Relaxed surfaces of AlAu (P4/nmm)

Miller indices refer to the conventional cell with roughly a = 3.5 Å, c = 5.2 Å. A slab's termination, or an adsorbate's site, needn't be the most stable one. Unless it was free, the lattice is the bulk crystal's, which may come from another functional.

A (110) slab (8 Al and 8 Au atoms), relaxed in RPBE:
16
Lattice="5.1414 0 0 0 5.3453 0 0 0 21.9321" pbc="T T F"
Au 2.571 1.727 6.987
Au 0 3.618 6.987
Al 0 0.925 7.152
Al 2.571 4.42 7.152
Al 2.571 0.891 9.524
Al 0 4.455 9.524
Au 0 1.708 9.789
Au 2.571 3.637 9.789
Au 2.571 1.708 12.143
Au 0 3.637 12.143
Al 0 0.891 12.409
Al 2.571 4.455 12.409
Al 2.571 0.925 14.78
Al 0 4.42 14.78
Au 0 1.727 14.945
Au 2.571 3.618 14.945

A (110) slab with O added as an adsorbate (16 Al, 16 Au and 1 O atoms), relaxed in RPBE with the first 16 atoms held:
33
Lattice="5.1414 5.3453 0 -5.1414 5.3453 0 0 0 21.9321" pbc="T T F"
Au 0 3.618 5.737
Au -2.571 7.072 5.737
Au 2.571 7.072 5.737
Au 0 8.964 5.737
Al 0 0.925 5.902
Al -2.571 4.42 5.902
Al 2.571 4.42 5.902
Al 0 6.271 5.902
Al 0 4.455 8.274
Al -2.571 6.236 8.274
Al 2.571 6.236 8.274
Al 0 9.8 8.274
Au 0 1.708 8.539
Au -2.571 3.637 8.539
Au 2.571 3.637 8.539
Au 0 7.054 8.539
Au -0.077 3.65 10.835
Au -2.564 7.04 10.836
Au 2.542 7.069 10.924
Au -0.041 8.965 10.926
Al -0.037 0.826 11.152
Al -2.65 4.45 11.167
Al 2.531 4.517 11.151
Al 0.006 6.238 11.167
Au 0.045 1.881 13.486
Au 2.467 3.46 13.488
Al -0.054 4.493 13.47
Al -2.569 6.196 13.471
Au -2.677 3.581 13.73
Au 0.052 7.111 13.73
Al 2.634 6.21 14.038
Al -0.12 9.83 14.037
O 3.821 5.339 15.058

A (110) slab (16 Al and 16 Au atoms), relaxed in RPBE with the first 16 atoms held:
32
Lattice="5.1414 5.3453 0 -5.1414 5.3453 0 0 0 21.9321" pbc="T T F"
Au 0 3.618 5.737
Au -2.571 7.072 5.737
Au 2.571 7.072 5.737
Au 0 8.964 5.737
Al 0 0.925 5.902
Al -2.571 4.42 5.902
Al 2.571 4.42 5.902
Al 0 6.271 5.902
Al 0 4.455 8.274
Al -2.571 6.236 8.274
Al 2.571 6.236 8.274
Al 0 9.8 8.274
Au 0 1.708 8.539
Au -2.571 3.637 8.539
Au 2.571 3.637 8.539
Au 0 7.054 8.539
Au -0.309 3.638 10.885
Au -2.88 7.053 10.885
Au 2.262 7.053 10.885
Au -0.309 8.983 10.885
Al -0.328 0.886 11.142
Al -2.899 4.459 11.142
Al 2.243 4.459 11.142
Al -0.328 6.232 11.142
Al -0.31 4.421 13.512
Al -2.881 6.269 13.512
Al 2.261 6.269 13.512
Al -0.31 9.766 13.512
Au -0.311 1.729 13.69
Au -2.882 3.615 13.69
Au 2.26 3.616 13.69
Au -0.311 7.074 13.69
